Relaxed point defects in InCdNaBr2I2 (Pnma)

Each is one defect in a periodic cell, named by the atoms that it adds and removes. Nearby atoms may have rearranged, and its site needn't be the most stable one. Unless it was free, the lattice is the bulk crystal's, which may come from another functional.

In in place of one Br atom (Br23Cd12I24In13Na12, charge -1, atomic moments summing to 0.5 μB), relaxed in r2SCAN:
84
Lattice="0 -12.8089 0 -13.2577 0 0 0 0 -16.5703" pbc="T T T"
I -4.811 -11.745 -16.142
I -4.805 -7.479 -16.146
I -4.804 -3.205 -16.138
Br -0.972 -11.748 -15.159
Br -0.98 -7.432 -15.199
Na -12.137 -5.338 -15.157
Br -0.979 -3.245 -15.2
Na -12.145 -9.58 -15.093
Na -12.142 -1.11 -15.096
Cd -7.688 -11.747 -15.013
Cd -7.659 -7.477 -15.024
Cd -7.655 -3.206 -15.017
Br -10.334 -11.751 -14.37
Br -10.306 -7.444 -14.344
Br -10.301 -3.236 -14.315
In -2.786 -5.339 -13.689
In -2.676 -9.634 -13.571
In -2.685 -1.037 -13.583
I -6.847 -9.601 -13.126
I -6.865 -5.347 -13.076
I -6.852 -1.084 -13.111
I -13.13 -9.558 -11.805
I -13.136 -1.115 -11.806
I -0.041 -5.335 -11.725
In -9.648 -8.468 -11.293
In -9.625 -5.228 -11.271
In -9.676 -1.996 -11.297
In -9.496 -11.635 -11.195
Cd -2.548 -11.742 -11.021
Br -3.543 -7.494 -10.931
Br -3.547 -3.182 -10.926
Cd -0.954 -7.583 -9.926
Cd -0.957 -3.099 -9.927
Na -5.336 -5.339 -9.74
Br -6.98 -11.742 -9.576
Na -5.336 -9.401 -9.59
Na -5.367 -1.295 -9.599
Br -7.386 -7.424 -9.49
Br -7.412 -3.281 -9.501
I -11.357 -7.445 -8.517
I -11.359 -3.232 -8.523
I -11.186 -11.748 -8.443
I -1.637 -9.637 -7.942
I -1.633 -5.344 -7.947
I -1.633 -1.049 -7.946
Br -5.504 -5.342 -6.789
Na -7.772 -11.748 -6.717
Br -5.544 -9.593 -6.705
Br -5.556 -1.107 -6.72
Cd -12.112 -9.64 -6.607
Na -7.684 -7.454 -6.605
Na -7.687 -3.24 -6.608
Cd -12.118 -1.045 -6.605
Cd -12.097 -5.339 -6.519
Br -9.532 -9.572 -5.461
Br -9.514 -5.343 -5.502
In -3.593 -3.217 -5.464
Br -9.537 -1.118 -5.464
In -3.624 -11.763 -5.446
In -3.583 -7.484 -5.449
I -13.07 -11.744 -4.732
I -13.053 -7.487 -4.743
I -13.058 -3.193 -4.74
I -6.347 -11.753 -3.492
I -6.328 -7.471 -3.473
I -6.327 -3.217 -3.472
In -10.311 -11.75 -2.871
In -10.306 -7.491 -2.836
In -10.3 -3.198 -2.847
Br -2.88 -9.616 -2.607
Br -2.86 -5.341 -2.583
Br -2.875 -1.068 -2.6
Na -1.074 -11.744 -1.551
Cd -5.43 -9.623 -1.646
Na -1.074 -7.47 -1.561
Cd -5.409 -5.344 -1.634
Na -1.072 -3.201 -1.561
Cd -5.427 -1.066 -1.64
Br -12.235 -5.34 -1.455
Br -12.245 -9.607 -1.419
Br -12.242 -1.076 -1.42
I -8.274 -9.609 -0.51
I -8.266 -5.339 -0.494
I -8.276 -1.07 -0.504

In in place of one Br atom (Br23Cd12I24In13Na12, charge -3, atomic moments summing to 0.5 μB), loosely relaxed in r2SCAN:
84
Lattice="0 -12.8089 0 -13.2577 0 0 0 0 -16.5703" pbc="T T T"
I -4.753 -11.748 -16.274
I -4.87 -7.461 -16.18
I -4.889 -3.191 -16.172
Br -1.046 -7.353 -15.325
Br -1.043 -3.311 -15.317
Br -0.94 -11.744 -15.159
Na -12.326 -9.441 -15.119
Na -12.137 -5.342 -15.057
Na -12.295 -1.216 -15.098
Cd -9.498 -11.689 -14.902
Cd -7.779 -7.533 -14.932
Cd -7.796 -3.106 -14.927
Br -10.369 -7.493 -14.072
Br -10.382 -3.215 -14.075
In -2.804 -5.343 -13.788
In -3.039 -9.66 -13.591
In -2.93 -1.02 -13.61
I -7.048 -0.967 -13.155
I -6.915 -9.603 -13.144
I -6.833 -5.305 -13.108
In -11.091 -11.814 -12.384
I 0.001 -9.42 -11.982
I -13.237 -1.362 -11.919
I -0.132 -5.392 -11.781
Br -4.237 -11.728 -11.595
In -9.397 -5.39 -11.053
In -9.377 -9.595 -11.035
Br -3.723 -3.162 -10.994
Br -3.607 -7.537 -10.946
In -9.327 -1.072 -10.882
Cd -1.499 -11.799 -9.999
Na -5.482 -9.585 -9.961
Na -5.458 -1.056 -9.958
Cd -1.022 -7.526 -9.932
Cd -1.13 -3.129 -9.935
Na -5.326 -5.327 -9.843
Br -7.577 -11.726 -9.612
Br -7.432 -7.33 -9.595
Br -7.479 -3.265 -9.616
I -11.37 -7.452 -8.61
I -11.364 -3.214 -8.585
I -11.357 -11.743 -8.502
I -1.686 -5.327 -7.94
I -1.688 -9.359 -7.691
I -1.747 -1.297 -7.579
Br -5.583 -9.603 -6.955
Br -5.565 -5.325 -6.908
Br -5.603 -1.06 -6.941
Na -7.767 -11.741 -6.668
Na -7.652 -7.461 -6.676
Na -7.68 -3.207 -6.672
Cd -12.117 -9.626 -6.611
Cd -12.015 -5.333 -6.619
Cd -12.141 -1.056 -6.619
In -3.683 -11.766 -5.579
Br -9.448 -5.347 -5.573
Br -9.529 -9.565 -5.548
In -3.589 -7.42 -5.489
Br -9.547 -1.098 -5.53
In -3.555 -3.278 -5.449
I -13.075 -11.736 -4.719
I -12.974 -7.425 -4.735
I -12.979 -3.254 -4.725
I -6.41 -11.74 -3.561
I -6.391 -7.458 -3.511
I -6.402 -3.213 -3.5
In -10.342 -11.751 -2.799
In -10.23 -7.477 -2.792
In -10.229 -3.22 -2.8
Br -2.926 -9.559 -2.718
Br -2.934 -1.121 -2.731
Br -2.916 -5.335 -2.569
Cd -5.482 -9.638 -1.638
Na -1.089 -7.45 -1.643
Cd -5.503 -5.335 -1.624
Na -1.08 -3.23 -1.643
Cd -5.497 -1.032 -1.641
Na -1.257 -11.747 -1.511
Br -12.284 -9.609 -1.42
Br -12.203 -5.343 -1.405
Br -12.291 -1.064 -1.421
I -8.317 -9.582 -0.542
I -8.353 -1.089 -0.543
I -8.351 -5.336 -0.405

In in place of one I atom (Br24Cd12I23In13Na12, charge +2), loosely relaxed in r2SCAN:
84
Lattice="0 -12.8089 0 -13.2577 0 0 0 0 -16.5703" pbc="T T T"
I -4.879 -11.749 -16.194
I -4.876 -7.479 -16.18
I -4.841 -3.2 -16.181
Br -0.948 -11.741 -15.158
Br -0.944 -7.514 -15.126
Br -0.919 -3.184 -15.086
Na -12.106 -1.048 -15.059
Na -12.087 -9.634 -15.05
Cd -7.702 -11.732 -14.948
Cd -7.704 -7.485 -14.911
Na -12.119 -5.383 -14.947
Cd -7.622 -3.23 -14.941
Br -10.24 -11.806 -13.86
Br -10.259 -7.531 -13.872
Br -10.21 -3.152 -13.853
In -2.842 -9.589 -13.788
In -2.812 -1.089 -13.791
In -2.869 -5.357 -13.642
I -6.774 -9.636 -13.07
I -6.76 -5.353 -13.087
I -6.743 -1.071 -13.064
I -0.104 -5.365 -11.767
I -0.108 -9.663 -11.717
I -0.125 -0.998 -11.704
In -9.466 -1.333 -11.618
In -9.494 -9.491 -11.319
In -9.449 -5.414 -11.091
Br -3.909 -11.746 -10.941
Br -3.609 -7.48 -10.927
Br -3.631 -3.193 -10.924
Cd -1.413 -11.714 -10.106
Cd -1.101 -3.239 -9.979
Cd -1.074 -7.479 -9.941
Na -5.458 -9.518 -9.769
Na -5.438 -5.339 -9.826
Br -7.63 -3.228 -9.781
Na -5.538 -1.13 -9.753
Br -7.586 -7.476 -9.726
Br -7.711 -11.723 -9.51
In -10.501 -12.379 -9.125
I -11.576 -3.218 -8.707
I -11.484 -7.552 -8.617
I -1.588 -9.687 -7.932
I -1.721 -5.352 -7.913
I -1.677 -1.003 -7.946
Br -5.579 -9.514 -6.861
Br -5.706 -5.309 -6.901
Na -7.814 -7.431 -6.772
Na -7.812 -3.209 -6.843
Br -5.667 -1.086 -6.842
Na -7.548 -11.595 -6.563
Cd -12.171 -5.355 -6.639
Cd -12.382 -1.275 -6.495
Cd -12.191 -9.384 -6.422
Br -9.686 -0.824 -6.395
Br -9.615 -9.592 -5.698
Br -9.652 -5.289 -5.641
In -3.804 -7.393 -5.393
In -3.845 -3.217 -5.432
In -3.736 -11.732 -5.336
I -12.998 -11.735 -4.916
I -13.204 -7.384 -4.696
I -13.159 -3.273 -4.704
I -6.514 -11.74 -3.452
I -6.518 -7.464 -3.462
I -6.517 -3.193 -3.457
In -10.41 -7.443 -2.809
In -10.436 -11.713 -2.681
Br -2.985 -9.611 -2.672
Br -2.977 -1.055 -2.67
Br -2.972 -5.328 -2.604
In -10.468 -3.261 -2.632
Cd -5.521 -9.59 -1.655
Cd -5.521 -5.339 -1.654
Cd -5.512 -1.077 -1.66
Na -1.238 -11.74 -1.505
Na -1.245 -7.481 -1.461
Br -12.313 -9.639 -1.433
Na -1.248 -3.189 -1.437
Br -12.339 -1.052 -1.402
Br -12.305 -5.317 -1.316
I -8.4 -9.602 -0.361
I -8.386 -5.339 -0.342
I -8.365 -1.09 -0.326

In in place of one I atom (Br24Cd12I23In13Na12, charge -2), relaxed in r2SCAN:
84
Lattice="0 -12.8089 0 -13.2577 0 0 0 0 -16.5703" pbc="T T T"
I -4.886 -11.742 -16.157
I -4.892 -7.48 -16.161
I -4.887 -3.195 -16.159
Br -0.945 -11.745 -15.212
Br -0.99 -7.455 -15.242
Br -0.989 -3.221 -15.246
Na -12.127 -5.337 -15.057
Na -12.114 -9.582 -15.01
Na -12.113 -1.096 -15.01
Cd -7.763 -11.741 -14.934
Cd -7.757 -7.476 -14.912
Cd -7.755 -3.199 -14.91
Br -10.306 -11.743 -13.956
Br -10.301 -7.468 -13.904
Br -10.298 -3.206 -13.897
In -2.829 -9.588 -13.759
In -2.825 -1.095 -13.766
In -2.903 -5.339 -13.741
I -6.804 -9.625 -13.068
I -6.775 -5.339 -13.105
I -6.802 -1.052 -13.069
I -0.134 -9.497 -11.935
I -0.135 -1.176 -11.934
I -0.197 -5.337 -11.834
Br -3.659 -11.741 -11.058
Br -3.684 -7.415 -11.144
In -9.644 -5.335 -11.117
Br -3.685 -3.257 -11.134
In -9.405 -9.609 -11.033
In -9.411 -1.063 -11.045
Cd -1.084 -11.741 -10.071
Cd -1.13 -7.53 -9.985
Na -5.495 -5.338 -9.957
Cd -1.129 -3.145 -9.98
Br -7.546 -7.543 -9.704
Br -7.55 -3.135 -9.71
Na -5.24 -9.578 -9.634
Na -5.252 -1.091 -9.65
Br -7.639 -11.741 -9.546
I -11.452 -7.361 -8.852
I -11.447 -3.315 -8.854
In -12.435 -11.737 -8.156
I -2.199 -9.355 -7.974
I -1.723 -5.341 -7.997
I -2.18 -1.319 -7.965
Br -5.64 -5.342 -7.01
Br -5.751 -9.59 -6.736
Na -7.743 -7.455 -6.734
Cd -12.1 -5.338 -6.741
Na -7.735 -3.23 -6.742
Cd -11.764 -1.079 -6.659
Br -5.745 -1.089 -6.747
Na -7.759 -11.742 -6.555
Cd -11.797 -9.591 -6.646
Br -9.537 -5.341 -5.722
In -3.691 -7.468 -5.559
In -3.688 -3.215 -5.573
In -3.551 -11.752 -5.363
Br -9.361 -9.513 -5.32
Br -9.343 -1.171 -5.325
I -13.028 -7.469 -4.902
I -13.017 -3.198 -4.914
I -0.138 -11.745 -4.539
I -6.46 -11.747 -3.42
I -6.478 -7.433 -3.445
I -6.475 -3.251 -3.446
In -10.618 -11.744 -2.944
In -10.376 -7.436 -2.859
In -10.38 -3.241 -2.858
Br -2.982 -9.587 -2.619
Br -2.89 -5.339 -2.572
Br -2.98 -1.089 -2.621
Cd -5.527 -9.595 -1.651
Cd -5.45 -5.339 -1.66
Cd -5.526 -1.088 -1.65
Na -1.137 -11.741 -1.556
Na -1.129 -7.472 -1.587
Na -1.128 -3.203 -1.595
Br -12.264 -9.527 -1.366
Br -12.307 -5.336 -1.411
Br -12.264 -1.151 -1.365
I -8.397 -9.6 -0.385
I -8.398 -1.077 -0.382
I -8.412 -5.336 -0.34

In in place of one I atom (Br24Cd12I23In13Na12, charge -4), relaxed in r2SCAN:
84
Lattice="0 -12.8089 0 -13.2577 0 0 0 0 -16.5703" pbc="T T T"
I -4.877 -3.194 -16.15
I -4.852 -11.743 -16.143
I -4.882 -7.485 -16.148
Br -1.033 -7.443 -15.292
Br -1.032 -3.245 -15.295
Br -0.932 -11.749 -15.206
Na -12.174 -5.343 -15.122
Na -12.138 -9.561 -15.01
Na -12.137 -1.12 -15.01
Cd -7.782 -7.496 -14.88
Cd -7.781 -3.182 -14.881
Cd -7.784 -11.743 -14.817
Br -10.357 -7.421 -14.073
Br -10.358 -3.26 -14.074
Br -10.35 -11.747 -13.9
In -2.879 -5.345 -13.794
In -2.857 -9.641 -13.603
In -2.851 -1.05 -13.613
I -6.809 -9.602 -13.075
I -6.758 -5.343 -13.118
I -6.804 -1.073 -13.077
I -0.11 -9.483 -11.965
I -0.112 -1.212 -11.965
I -0.216 -5.351 -11.883
Br -3.676 -7.448 -11.118
Br -3.676 -3.249 -11.12
Br -3.593 -11.746 -11.001
In -9.501 -5.344 -10.98
In -9.886 -0.849 -10.761
In -9.892 -9.876 -10.745
Cd -1.079 -7.542 -10.004
Cd -1.081 -3.161 -10.01
Na -5.465 -5.344 -9.849
Na -5.389 -9.606 -9.714
Na -5.367 -1.086 -9.698
Br -7.481 -11.752 -9.553
Cd -0.987 -11.749 -9.635
Br -7.502 -7.441 -9.578
Br -7.502 -3.241 -9.576
In -11.57 -11.775 -8.986
I -11.48 -7.322 -8.855
I -11.488 -3.379 -8.859
I -1.78 -5.354 -8.018
I -2.158 -1.353 -7.958
I -2.149 -9.351 -7.947
Cd -11.84 -10.001 -6.885
Br -5.607 -5.337 -6.864
Cd -11.874 -0.71 -6.866
Br -5.708 -9.605 -6.721
Na -7.754 -7.484 -6.684
Cd -12.141 -5.352 -6.685
Na -7.756 -3.197 -6.679
Br -5.709 -1.073 -6.714
Na -7.81 -11.743 -6.619
Br -9.533 -5.343 -5.694
In -3.662 -7.464 -5.55
In -3.663 -3.217 -5.543
In -3.572 -11.746 -5.431
Br -9.385 -9.575 -5.288
Br -9.389 -1.104 -5.289
I -13.001 -7.547 -4.943
I -13.002 -3.147 -4.946
I -0.067 -11.745 -4.556
I -6.411 -11.746 -3.425
I -6.457 -7.454 -3.435
I -6.457 -3.223 -3.434
In -10.51 -11.746 -2.989
In -10.383 -7.485 -2.947
In -10.381 -3.195 -2.946
Br -2.953 -9.594 -2.619
Br -2.917 -5.342 -2.563
Br -2.953 -1.082 -2.613
Na -1.081 -11.742 -1.554
Cd -5.504 -9.609 -1.609
Na -1.089 -7.465 -1.638
Cd -5.489 -5.34 -1.621
Na -1.094 -3.217 -1.641
Cd -5.504 -1.07 -1.607
Br -12.299 -5.341 -1.471
Br -12.255 -9.528 -1.362
Br -12.255 -1.157 -1.365
I -8.378 -9.638 -0.369
I -8.36 -5.34 -0.385
I -8.376 -1.039 -0.376

In in place of one I atom (Br24Cd12I23In13Na12, charge +1, atomic moments summing to 0.6 μB), relaxed in r2SCAN:
84
Lattice="0 -12.8089 0 -13.2577 0 0 0 0 -16.5703" pbc="T T T"
I -4.849 -11.738 -16.197
I -4.882 -7.479 -16.199
I -4.846 -3.212 -16.195
Br -0.928 -11.733 -15.126
Br -0.924 -7.518 -15.147
Br -0.941 -3.2 -15.099
Na -12.06 -9.634 -15.004
Na -12.101 -5.373 -15.003
Cd -7.682 -3.221 -14.952
Na -12.089 -1.069 -15.048
Cd -7.706 -11.744 -14.927
Cd -7.74 -7.477 -14.918
Br -10.257 -3.214 -13.96
Br -10.24 -11.804 -13.863
Br -10.285 -7.508 -13.918
In -2.834 -9.578 -13.778
In -2.824 -1.109 -13.768
In -2.871 -5.373 -13.671
I -6.782 -9.61 -13.083
I -6.755 -5.348 -13.118
I -6.68 -1.092 -13.123
I -0.13 -5.415 -11.804
I -0.127 -9.711 -11.671
I -0.084 -1.007 -11.682
In -9.392 -1.287 -11.465
In -9.445 -9.617 -11.154
In -9.473 -5.416 -11.156
Br -3.912 -11.729 -11.042
Br -3.616 -3.23 -11.031
Br -3.635 -7.514 -10.888
Cd -1.461 -11.773 -10.065
Cd -1.086 -3.261 -10.002
Cd -1.082 -7.502 -9.915
Na -5.526 -9.57 -9.786
Na -5.431 -5.356 -9.831
Br -7.557 -3.242 -9.752
Na -5.51 -1.104 -9.777
Br -7.592 -7.476 -9.689
Br -7.654 -11.723 -9.607
I -11.483 -3.352 -8.84
In -10.799 -0.121 -8.827
I -11.513 -7.558 -8.567
I -1.908 -1.078 -8.037
I -1.619 -9.725 -7.888
I -1.721 -5.338 -7.916
Br -5.618 -9.549 -6.861
Br -5.666 -5.331 -6.89
Br -5.631 -1.078 -6.85
Na -7.807 -7.454 -6.753
Na -7.755 -3.213 -6.816
Na -7.609 -11.669 -6.663
Cd -12.119 -5.223 -6.644
Cd -12.472 -0.816 -6.588
Cd -12.262 -9.323 -6.33
Br -9.495 -0.975 -6.159
Br -9.675 -9.615 -5.664
Br -9.606 -5.307 -5.623
In -3.755 -11.737 -5.362
In -3.796 -7.421 -5.405
In -3.804 -3.202 -5.436
I -13.094 -3.059 -4.86
I -13.162 -11.552 -4.692
I -13.201 -7.219 -4.676
I -6.493 -11.733 -3.459
I -6.494 -7.47 -3.47
I -6.489 -3.197 -3.466
In -10.392 -7.392 -2.806
In -10.459 -3.159 -2.756
In -10.445 -11.689 -2.733
Br -2.959 -1.045 -2.65
Br -2.968 -9.592 -2.644
Br -2.965 -5.326 -2.614
Cd -5.51 -9.6 -1.651
Cd -5.515 -5.338 -1.66
Cd -5.504 -1.073 -1.656
Na -1.213 -11.711 -1.463
Na -1.205 -7.459 -1.467
Na -1.221 -3.177 -1.466
Br -12.274 -9.582 -1.381
Br -12.288 -5.248 -1.367
Br -12.333 -1.035 -1.387
I -8.383 -9.614 -0.376
I -8.368 -5.339 -0.383
I -8.365 -1.074 -0.368

In in place of one I atom (Br24Cd12I23In13Na12, charge -1, atomic moments summing to 0.6 μB), relaxed in r2SCAN:
84
Lattice="0 -12.8089 0 -13.2577 0 0 0 0 -16.5703" pbc="T T T"
I -4.89 -11.748 -16.182
I -4.89 -7.481 -16.175
I -4.889 -3.192 -16.175
Br -0.906 -11.745 -15.209
Br -0.957 -7.479 -15.18
Br -0.922 -3.165 -15.195
Na -12.096 -5.345 -15.053
Na -12.07 -9.604 -15.023
Na -12.066 -1.071 -15.023
Cd -7.748 -11.751 -14.933
Cd -7.75 -7.488 -14.92
Cd -7.745 -3.19 -14.924
Br -10.291 -11.743 -13.922
Br -10.293 -7.486 -13.893
Br -10.277 -3.201 -13.875
In -2.818 -9.611 -13.766
In -2.866 -5.313 -13.721
In -2.762 -1.051 -13.718
I -6.803 -9.623 -13.073
I -6.757 -5.335 -13.123
I -6.794 -1.051 -13.075
I -0.138 -9.512 -11.861
I -0.152 -5.289 -11.82
I -0.088 -1.047 -11.782
Br -3.698 -7.389 -11.195
In -9.534 -5.376 -11.205
In -9.42 -9.656 -11.067
Br -3.664 -3.209 -11.079
In -9.423 -1.058 -11.061
Br -3.719 -11.702 -11.018
Cd -1.181 -7.434 -10.035
Cd -1.128 -3.096 -9.975
Cd -1.226 -11.555 -9.935
Na -5.458 -5.332 -9.912
Br -7.556 -7.531 -9.727
Br -7.541 -3.162 -9.738
Na -5.322 -1.069 -9.693
Na -5.321 -9.55 -9.645
Br -7.627 -11.748 -9.544
I -11.497 -7.442 -8.799
I -11.387 -3.432 -8.844
In -12.395 -11.943 -8.11
I -2.242 -9.288 -8.006
I -1.74 -5.274 -8.001
I -2.01 -1.159 -7.933
Br -5.644 -5.379 -6.971
Na -7.809 -7.479 -6.776
Na -7.713 -3.291 -6.777
Br -5.678 -1.125 -6.785
Br -5.78 -9.592 -6.736
Cd -12.086 -9.514 -6.677
Cd -12.117 -5.355 -6.705
Cd -11.53 -1.266 -6.706
Na -7.73 -11.785 -6.6
Br -9.561 -5.379 -5.671
Br -9.546 -9.623 -5.586
In -3.792 -7.457 -5.475
In -3.696 -3.201 -5.526
In -3.637 -11.72 -5.34
Br -9.228 -1.235 -5.302
I -13.125 -7.445 -4.874
I -12.991 -3.16 -4.92
I -0.068 -11.686 -4.705
I -6.475 -11.754 -3.427
I -6.507 -7.457 -3.427
I -6.432 -3.27 -3.442
In -10.578 -11.722 -2.968
In -10.425 -7.483 -2.869
In -10.381 -3.244 -2.826
Br -2.97 -1.065 -2.665
Br -2.991 -9.602 -2.631
Br -2.901 -5.345 -2.595
Cd -5.521 -1.088 -1.661
Na -1.135 -11.735 -1.568
Cd -5.543 -9.609 -1.647
Cd -5.452 -5.354 -1.643
Na -1.128 -3.198 -1.562
Na -1.178 -7.478 -1.527
Br -12.298 -9.554 -1.387
Br -12.312 -5.364 -1.418
Br -12.281 -1.105 -1.415
I -8.402 -9.613 -0.375
I -8.394 -1.084 -0.385
I -8.389 -5.35 -0.349

In in place of one I atom (Br24Cd12I23In13Na12, charge -3, atomic moments summing to 0.5 μB), relaxed in r2SCAN:
84
Lattice="0 -12.8089 0 -13.2577 0 0 0 0 -16.5703" pbc="T T T"
I -4.89 -7.485 -16.159
I -4.89 -3.196 -16.155
I -4.878 -11.741 -16.143
Br -1.027 -7.443 -15.291
Br -1.025 -3.247 -15.293
Br -0.967 -11.752 -15.24
Na -12.143 -5.344 -15.116
Na -12.136 -9.578 -15.022
Na -12.126 -1.115 -15.019
Cd -7.805 -7.504 -14.865
Cd -7.804 -3.178 -14.866
Cd -7.813 -11.744 -14.806
Br -10.37 -7.436 -14.01
Br -10.365 -3.252 -14.004
Br -10.384 -11.748 -13.907
In -2.901 -5.346 -13.783
In -2.873 -9.61 -13.715
In -2.865 -1.084 -13.725
I -6.763 -5.339 -13.122
I -6.877 -9.608 -13.035
I -6.87 -1.073 -13.038
I -0.159 -9.467 -11.986
I -0.155 -1.225 -11.993
I -0.258 -5.348 -11.872
Br -3.716 -7.438 -11.079
In -9.525 -5.348 -11.063
Br -3.716 -3.255 -11.079
Br -3.577 -11.748 -11.034
In -9.947 -9.933 -10.567
In -9.941 -0.783 -10.592
Cd -1.142 -7.526 -9.994
Cd -1.139 -3.167 -10
Cd -0.998 -11.749 -9.926
Na -5.536 -5.347 -9.859
Na -5.387 -9.595 -9.739
Na -5.384 -1.099 -9.742
Br -7.569 -7.496 -9.607
Br -7.57 -3.192 -9.612
Br -7.54 -11.751 -9.479
I -11.498 -7.32 -8.902
I -11.493 -3.378 -8.9
In -11.793 -11.76 -8.72
I -2.034 -9.435 -7.973
I -1.762 -5.347 -7.975
I -2.039 -1.255 -7.98
Br -5.593 -5.339 -6.901
Cd -11.73 -9.824 -6.781
Br -5.652 -9.593 -6.762
Br -5.652 -1.088 -6.766
Cd -11.733 -0.875 -6.77
Na -7.706 -7.471 -6.712
Cd -12.11 -5.349 -6.714
Na -7.708 -3.206 -6.715
Na -7.706 -11.742 -6.538
Br -9.515 -5.341 -5.734
In -3.651 -7.502 -5.572
In -3.651 -3.185 -5.587
In -3.506 -11.749 -5.39
Br -9.323 -9.552 -5.288
Br -9.32 -1.129 -5.288
I -12.954 -7.562 -4.974
I -12.953 -3.133 -4.97
I -13.23 -11.748 -4.601
I -6.397 -11.745 -3.43
I -6.429 -7.455 -3.445
I -6.428 -3.226 -3.447
In -10.499 -11.744 -2.912
In -10.356 -7.459 -2.897
In -10.356 -3.225 -2.892
Br -2.952 -9.61 -2.636
Br -2.909 -5.341 -2.594
Br -2.949 -1.068 -2.633
Na -1.08 -11.744 -1.602
Cd -5.506 -9.607 -1.611
Na -1.121 -7.473 -1.629
Cd -5.475 -5.34 -1.633
Na -1.123 -3.205 -1.631
Cd -5.503 -1.076 -1.61
Br -12.314 -5.34 -1.482
Br -12.259 -9.529 -1.38
Br -12.258 -1.155 -1.378
I -8.389 -9.629 -0.366
I -8.37 -5.341 -0.365
I -8.39 -1.053 -0.362

In in place of one Na atom (Br24Cd12I24In13Na11, charge +2), loosely relaxed in r2SCAN:
84
Lattice="0 -12.8089 0 -13.2577 0 0 0 0 -16.5703" pbc="T T T"
I -4.92 -11.744 -16.32
I -4.869 -7.46 -16.237
I -4.872 -3.233 -16.228
Br -0.944 -7.47 -15.158
Br -0.943 -3.208 -15.163
Br -0.986 -11.744 -15.123
Na -12.126 -9.612 -15.004
Na -12.117 -5.339 -14.972
Na -12.128 -1.065 -15.006
Cd -7.76 -11.744 -14.911
Cd -7.702 -7.477 -14.889
Cd -7.703 -3.204 -14.889
Br -10.304 -11.745 -13.896
Br -10.255 -7.508 -13.859
Br -10.256 -3.17 -13.861
In -2.859 -9.581 -13.737
In -2.833 -5.339 -13.671
In -2.854 -1.102 -13.74
I -6.771 -9.643 -13.083
I -6.742 -5.339 -13.106
I -6.771 -1.037 -13.081
I -0.176 -9.6 -11.757
I -0.177 -1.073 -11.76
I -0.103 -5.339 -11.731
In -9.622 -9.479 -11.304
In -9.628 -1.199 -11.309
In -9.394 -5.34 -11.087
Br -3.743 -11.743 -10.951
Br -3.651 -7.45 -10.945
Br -3.654 -3.224 -10.941
Cd -1.205 -11.744 -9.978
Na -5.46 -9.575 -9.875
Cd -1.121 -7.453 -9.946
Cd -1.123 -3.215 -9.941
Na -5.464 -1.101 -9.881
Na -5.432 -5.338 -9.801
Br -7.549 -7.478 -9.711
Br -7.549 -3.201 -9.713
Br -7.728 -11.743 -9.353
I -11.621 -11.736 -8.75
I -11.481 -7.505 -8.659
I -11.475 -3.165 -8.654
I -1.858 -9.6 -7.931
I -1.699 -5.337 -7.861
I -1.85 -1.072 -7.92
Br -5.698 -9.774 -6.845
Cd -12.309 -9.631 -6.779
Na -7.79 -7.411 -6.819
Br -5.606 -5.338 -6.844
Na -7.791 -3.273 -6.822
Cd -12.283 -1.035 -6.776
Br -5.705 -0.904 -6.848
In -7.584 -11.741 -6.672
Cd -12.105 -5.336 -6.641
Br -9.361 -9.826 -5.928
Br -9.364 -0.853 -5.926
Br -9.57 -5.339 -5.637
In -3.692 -7.388 -5.303
In -3.695 -3.288 -5.306
In -3.482 -11.745 -5.16
I -13.002 -11.738 -4.854
I -13.003 -7.534 -4.833
I -12.998 -3.138 -4.838
I -6.559 -11.748 -3.558
I -6.51 -7.48 -3.502
I -6.508 -3.203 -3.504
Br -3.01 -5.339 -2.775
Br -3.006 -9.626 -2.699
In -10.418 -7.446 -2.702
In -10.417 -3.234 -2.706
Br -3.003 -1.055 -2.698
In -10.444 -11.74 -2.642
Cd -5.576 -9.568 -1.665
Cd -5.574 -5.343 -1.659
Cd -5.572 -1.121 -1.659
Na -1.194 -7.489 -1.504
Na -1.193 -3.189 -1.507
Na -1.212 -11.745 -1.441
Br -12.327 -9.628 -1.383
Br -12.317 -5.34 -1.415
Br -12.325 -1.048 -1.385
I -8.393 -9.601 -0.366
I -8.394 -1.078 -0.363
I -8.404 -5.342 -0.35
